Relaxed point defects in AgAu3Sc4O8 (P63/mmc)

Each is one defect in a periodic cell, named by the atoms that it adds and removes. Nearby atoms may have rearranged, and its site needn't be the most stable one. Unless it was free, the lattice is the bulk crystal's, which may come from another functional.

Au in place of one Sc atom (Ag6Au19O48Sc23, charge -2), relaxed in r2SCAN:
96
Lattice="9.6723 5.5843 0 0 11.1686 0 0 0 12.2548" pbc="T T T"
Sc 0.001 0.003 0.003
Sc 0.015 5.585 0
Sc 6.433 5.585 0.007
Sc 6.445 11.171 0.001
Sc 1.598 8.412 0.097
Sc 4.849 8.411 0.097
O 3.223 1.885 0.89
O 0.002 1.867 1.034
O 1.643 4.635 1.006
O 4.804 4.637 1.009
O 8.001 4.657 1.031
O 6.481 7.412 0.996
O 8.121 10.242 1.028
O 6.445 13.035 1.035
O 9.639 12.993 0.992
O 3.222 7.419 1.084
O 1.159 10.033 1.223
O 5.286 10.035 1.224
Au 1.635 4.643 3.034
Au 4.816 4.652 3.036
Ag 3.223 12.953 2.984
Au 8.028 4.662 3.061
Au 3.218 7.435 3.113
Ag 6.46 7.423 3.09
Au 9.66 7.444 3.053
Au 8.101 10.249 3.057
Au 6.458 13.024 3.053
Ag 9.664 13.007 3.088
Au 1.449 10.149 3.167
Au 4.991 10.147 3.169
O 1.622 4.68 5.081
O 4.821 4.682 5.08
O 8.066 4.661 5.109
O 9.644 7.423 5.09
O 8.049 10.245 5.106
O 3.221 13.012 5.092
O 6.47 13.008 5.09
O 3.22 7.448 5.155
O 0.015 7.451 5.196
O 6.428 7.452 5.196
O 1.608 10.219 5.178
O 4.834 10.218 5.179
Sc 1.612 2.791 6.049
Sc 4.831 2.791 6.049
Sc 3.221 5.582 6.131
Sc 6.446 5.582 6.128
Sc 9.667 5.583 6.135
Sc 8.058 8.376 6.129
Sc 3.223 11.167 6.124
Sc 6.447 11.168 6.133
Sc 9.669 11.167 6.127
Sc 8.058 13.959 6.129
Sc 1.613 8.374 6.198
Sc 4.83 8.374 6.199
O 1.615 0.95 7.078
O 0.016 3.713 7.058
O 3.223 3.711 7.098
O 6.427 3.714 7.058
O 4.828 12.119 7.079
O 1.621 6.485 7.175
O 4.821 6.486 7.175
O 8.063 6.506 7.153
O 3.221 9.321 7.155
O 6.469 9.323 7.168
O 8.052 12.09 7.151
O 9.648 14.907 7.168
Au 1.448 1.024 9.09
Au 3.226 3.73 9.142
Au 4.996 12.2 9.088
Ag 6.455 3.754 9.168
Au 1.63 6.511 9.22
Au 4.817 6.518 9.222
Au 8.023 6.501 9.201
Ag 3.219 9.319 9.249
Au 6.459 9.314 9.205
Ag 9.663 9.328 9.165
Au 8.099 12.092 9.2
Au 9.664 14.892 9.205
O 1.147 1.149 11.033
O 5.302 12.321 11.032
O 3.225 3.753 11.173
O 1.637 6.53 11.248
O 7.996 6.512 11.229
O 0.004 9.308 11.224
O 6.444 9.308 11.224
O 8.121 12.098 11.229
O 6.48 3.764 11.265
O 4.811 6.532 11.252
O 3.224 9.211 11.323
O 9.639 9.346 11.261
Sc 1.602 2.761 12.166
Sc 3.224 5.588 12.25
Au 3.224 11.141 12.182
Sc 4.846 13.929 12.167
Sc 8.061 8.378 12.252
Sc 8.059 13.962 12.253

Au in place of one Sc atom (Ag6Au19O48Sc23, charge -1, atomic moments summing to 0.9 μB), relaxed in r2SCAN:
96
Lattice="9.6723 5.5843 0 0 11.1686 0 0 0 12.2548" pbc="T T T"
Sc 0.005 5.583 -0.001
Sc 6.442 5.584 0.002
Sc 9.667 5.583 0.003
Sc 1.594 8.383 0.069
Sc 4.852 8.384 0.064
O 3.226 1.885 0.921
O 0.004 1.861 1.027
O 1.632 4.643 1.01
O 4.815 4.644 1.011
O 8.028 4.655 1.028
O 6.47 7.424 0.988
O 8.09 10.24 1.025
O 6.443 13.028 1.025
O 9.648 13.004 0.987
O 3.224 7.42 1.061
O 1.319 10.1 1.161
O 5.119 10.106 1.154
Au 1.627 4.65 3.043
Au 4.82 4.656 3.043
Ag 3.226 12.988 3.011
Au 8.04 4.658 3.062
Au 3.22 7.435 3.098
Ag 6.454 7.431 3.087
Au 9.666 7.441 3.053
Au 1.501 10.176 3.139
Au 4.937 10.178 3.134
Au 8.075 10.241 3.058
Au 6.456 13.022 3.052
Ag 9.669 13.016 3.087
O 1.622 4.674 5.085
O 4.822 4.676 5.083
O 8.068 4.66 5.105
O 3.221 7.446 5.139
O 9.652 7.425 5.09
O 8.05 10.244 5.101
O 3.222 13.015 5.11
O 6.465 13.01 5.088
O 0.012 7.45 5.191
O 6.432 7.451 5.188
O 1.605 10.224 5.157
O 4.837 10.223 5.153
Sc 1.612 2.791 6.069
Sc 4.833 2.79 6.068
Sc 3.222 5.583 6.129
Sc 6.446 5.583 6.126
Sc 9.668 5.583 6.132
Sc 8.059 8.375 6.127
Sc 3.223 11.167 6.128
Sc 6.448 11.167 6.126
Sc 9.671 11.166 6.127
Sc 8.058 13.959 6.128
Sc 1.613 8.374 6.184
Sc 4.831 8.375 6.182
O 1.608 0.943 7.101
O 0.012 3.715 7.065
O 3.224 3.717 7.113
O 6.432 3.715 7.063
O 3.223 9.318 7.144
O 4.838 12.112 7.098
O 1.622 6.49 7.171
O 4.822 6.492 7.169
O 8.065 6.507 7.154
O 6.464 9.323 7.164
O 8.05 12.089 7.151
O 9.653 14.906 7.166
Au 1.506 0.988 9.119
Au 4.944 12.161 9.115
Au 3.227 3.728 9.154
Ag 6.45 3.742 9.167
Au 1.627 6.511 9.211
Au 4.819 6.513 9.211
Au 8.039 6.508 9.196
Ag 3.218 9.331 9.243
Au 6.455 9.313 9.2
Ag 9.669 9.316 9.167
Au 8.074 12.094 9.194
Au 9.666 14.892 9.203
O 1.324 1.062 11.098
O 5.131 12.237 11.092
O 3.224 3.745 11.191
O 1.631 6.522 11.242
O 4.816 6.523 11.243
O 8.028 6.51 11.229
O 0.004 9.307 11.229
O 6.443 9.307 11.227
O 8.091 12.095 11.227
O 6.471 3.747 11.268
O 3.221 9.277 11.331
O 9.649 9.328 11.267
Sc 1.596 2.783 12.19
Au 3.223 11.168 12.247
Sc 4.852 13.951 12.185
Sc 3.223 5.583 12.252
Sc 8.059 8.375 12.253
Sc 6.452 11.168 12.252
Sc 8.06 13.959 12.253
